Relaxed structures: Al0.375Ga0.625As0.375P0.625/In0.0625Al0.9375As0.125P0.875 on GaAs(001)

Each layer is strained to the substrate's lattice, and an alloy is one quasirandom cell.

Bulk Al0.375Ga0.625As0.375P0.625, strained in its (001) plane (6 Al, 6 As, 10 Ga and 10 P atoms), relaxed in r2SCAN+rVV10:
32
Lattice="7.9917 0 0 0 7.9917 0 0 0 10.8033" pbc="T T T"
Ga 4.046 0.004 0.648
Ga 7.99 3.939 0.627
Ga 3.999 3.991 0.601
Al 7.942 0.055 0.673
As 1.999 0.012 2.022
P 5.994 0.014 2.024
As 1.999 3.983 2.025
As 5.993 3.984 2.027
Ga 5.987 1.951 3.406
Al 1.954 5.996 3.418
Al 6.036 6.045 3.37
Ga 2.004 1.996 3.454
P 4.011 1.982 4.751
P 7.976 1.984 4.754
As 4.01 6.007 4.75
P 7.975 6.01 4.757
Al 3.999 0.048 6.128
Al 7.988 0.006 6.102
Ga 4.046 3.944 6.081
Al 7.939 3.992 6.053
P 1.998 0.017 7.422
P 5.993 0.015 7.424
As 1.998 3.981 7.423
P 5.992 3.981 7.427
Ga 5.951 5.994 8.724
Ga 1.997 1.951 8.809
Ga 5.995 1.997 8.765
Ga 2.044 6.042 8.765
P 4.01 1.983 10.104
P 7.978 1.983 10.1
P 4.011 6.008 10.106
As 7.98 6.006 10.11

A superlattice of the two layers (31 Al, 14 As, 15 Ga, 2 In and 34 P atoms), relaxed in r2SCAN:
96
Lattice="7.9917 0 0 0 7.9917 0 0 0 32.322" pbc="T T T"
Al 7.941 0.007 0.64
Ga 7.987 3.984 0.604
Ga 3.999 4.041 0.704
Ga 4.048 7.95 0.71
As 1.975 7.988 2.036
P 6.019 7.988 2.041
As 1.967 4.002 2.056
As 6.023 4 2.061
Ga 6.002 1.946 3.41
Al 6.053 6.048 3.407
Ga 1.989 1.993 3.454
Al 1.936 6.002 3.452
P 4.01 1.98 4.739
P 7.977 1.983 4.771
As 4.009 6.008 4.756
P 7.975 6.012 4.8
Al 7.988 0.012 6.119
Al 3.998 0.051 6.126
Ga 4.048 3.939 6.077
Al 7.941 3.987 6.071
P 2 0.02 7.424
P 5.991 0.02 7.424
As 2.002 3.979 7.428
P 5.99 3.979 7.431
Ga 5.95 5.998 8.719
Ga 1.996 1.948 8.81
Ga 5.995 1.995 8.767
Ga 2.043 6.047 8.763
P 4.009 1.977 10.093
P 7.977 1.981 10.103
P 4.011 6.016 10.092
As 7.978 6.009 10.111
Ga 4.046 0.007 11.445
Ga 7.99 3.939 11.43
Ga 3.999 3.99 11.364
Al 7.942 0.056 11.484
As 2.005 0.015 12.83
P 5.987 0.02 12.83
As 2.025 3.983 12.797
As 5.968 3.985 12.797
Al 6.008 6.032 14.146
Ga 2.032 2.012 14.244
Ga 5.962 1.97 14.198
Al 1.983 5.981 14.197
P 7.976 2.078 15.478
P 7.974 5.906 15.455
P 4.014 1.985 15.598
As 4.013 6.009 15.578
Al 4.05 3.957 16.928
Al 7.938 4 16.856
In 7.991 7.982 16.905
Al 4.002 0.039 16.979
As 1.976 3.996 18.248
P 6.016 3.996 18.274
P 2.075 7.989 18.353
P 5.921 7.99 18.359
Al 1.957 1.976 19.64
Al 6.035 2.01 19.614
Al 5.987 5.981 19.635
Al 2.006 6.013 19.661
As 4.002 2.003 20.976
P 7.986 1.992 20.981
P 4.002 5.988 20.972
P 7.987 5.998 20.961
Al 0 4.002 22.288
Al 3.995 4.038 22.315
Al 4 7.95 22.326
Al 7.986 7.984 22.299
P 2.004 4.003 23.606
P 5.988 4.003 23.605
P 1.992 7.983 23.631
P 5.999 7.983 23.629
Al 2.013 2.012 24.926
Al 5.977 2.006 24.918
Al 2.008 5.979 24.937
Al 5.983 5.984 24.929
P 7.986 2.086 26.188
P 7.986 5.903 26.189
P 4.001 1.99 26.272
P 4.001 6 26.273
Al 4.033 3.996 27.584
Al 7.953 4.001 27.578
Al 3.999 7.99 27.618
In 7.99 7.985 27.616
P 5.996 4.005 28.94
As 1.995 4.005 28.958
P 2.096 7.982 29.032
P 5.896 7.983 29.032
Al 1.977 1.966 30.322
Al 6.011 2.016 30.27
Al 5.977 5.977 30.313
Al 2.014 6.023 30.364
P 7.973 1.983 31.612
P 7.975 6.006 31.628
As 4.01 2.006 31.674
P 4.012 5.989 31.673
